Relaxed structures: In0.5Ga0.5As0.9375Sb0.0625/In0.1875Ga0.8125As0.5625Sb0.4375 on InP(001)

Each layer is strained to the substrate's lattice, and an alloy is one quasirandom cell.

A superlattice of the two layers (As36Ga30In18Sb12), relaxed in r2SCAN:
96
Lattice="8.3226 0 0 0 8.3226 0 0 0 35.6298" pbc="T T T"
In 0.035 0.061 0.699
In 0 4.121 0.718
Ga 4.163 4.169 0.804
In 4.128 8.307 0.8
As 2.164 4.239 2.237
As 6.158 4.154 2.192
As 6.273 0.017 2.268
As 2.05 8.24 2.371
Ga 2.096 6.199 3.75
In 2.1 2.119 3.791
In 6.217 2.112 3.802
In 6.228 6.221 3.78
As 0.113 6.137 5.201
As 0.001 2.187 5.331
As 4.049 6.244 5.268
As 4.154 2.076 5.382
Ga 0.04 4.203 6.705
Ga 4.128 4.178 6.664
In 0.036 8.284 6.719
Ga 4.117 8.305 6.681
As 6.222 4.248 7.989
As 2.108 4.154 8.097
As 6.112 8.234 8.092
As 2.206 0.019 8.203
Ga 2.128 2.12 9.548
In 6.214 2.114 9.549
Ga 2.2 6.216 9.465
Ga 6.106 6.205 9.451
Sb 8.314 6.252 10.835
As 4.152 6.145 10.944
As 0.122 2.08 10.957
As 4.055 2.181 11.06
Ga 4.113 4.198 12.456
In 4.128 8.289 12.483
In 0.055 0.043 12.58
In 0.06 4.128 12.562
As 6.112 4.158 13.863
As 6.226 0.018 14.03
As 2.228 4.266 14.044
As 2.121 8.214 14.166
In 6.177 2.151 15.512
In 6.193 6.187 15.498
In 2.149 2.112 15.55
Ga 2.143 6.203 15.581
As 0.076 6.105 16.925
As 8.311 2.213 17
As 4.103 6.241 17.103
As 4.181 2.085 17.173
In 8.259 8.3 18.355
Ga 4.222 0.005 18.493
Ga 0.017 4.177 18.454
Ga 4.155 4.166 18.484
As 6.246 4.171 19.813
As 2.083 4.153 19.858
Sb 2.124 0.016 20.024
As 6.19 0.013 19.952
Ga 6.216 6.199 21.215
Ga 6.279 2.153 21.289
Ga 2.109 6.087 21.35
Ga 2.021 2.245 21.409
As 8.285 2.272 22.744
Sb 8.28 6.13 22.781
Sb 4.179 2.141 22.906
Sb 4.209 6.172 22.882
In 8.295 0.143 24.216
Ga 8.273 4.096 24.419
Ga 4.19 8.304 24.369
Ga 4.194 4.167 24.546
As 2.05 4.19 25.801
As 6.26 4.113 25.9
Sb 2.116 8.249 25.908
Sb 6.209 0.024 26.003
Ga 1.996 6.085 27.357
Ga 6.318 6.084 27.351
In 2.113 2.186 27.479
Ga 6.224 2.215 27.46
As 8.306 6.077 28.778
As 8.218 2.207 28.865
Sb 4.173 6.178 28.876
As 4.279 2.158 28.96
In 8.226 8.286 30.208
Ga 4.282 0.101 30.293
Ga 8.289 4.156 30.335
Ga 4.187 4.079 30.461
As 2.042 4.109 31.732
Sb 2.16 0.032 31.791
As 6.178 0.026 31.833
As 6.273 4.143 31.793
Ga 2.121 6.113 33.14
Ga 6.202 6.228 33.121
Ga 6.305 2.106 33.243
Ga 1.98 2.191 33.279
Sb 8.321 6.241 34.608
As 8.308 2.1 34.686
Sb 4.166 6.136 34.74
Sb 4.14 2.179 34.768
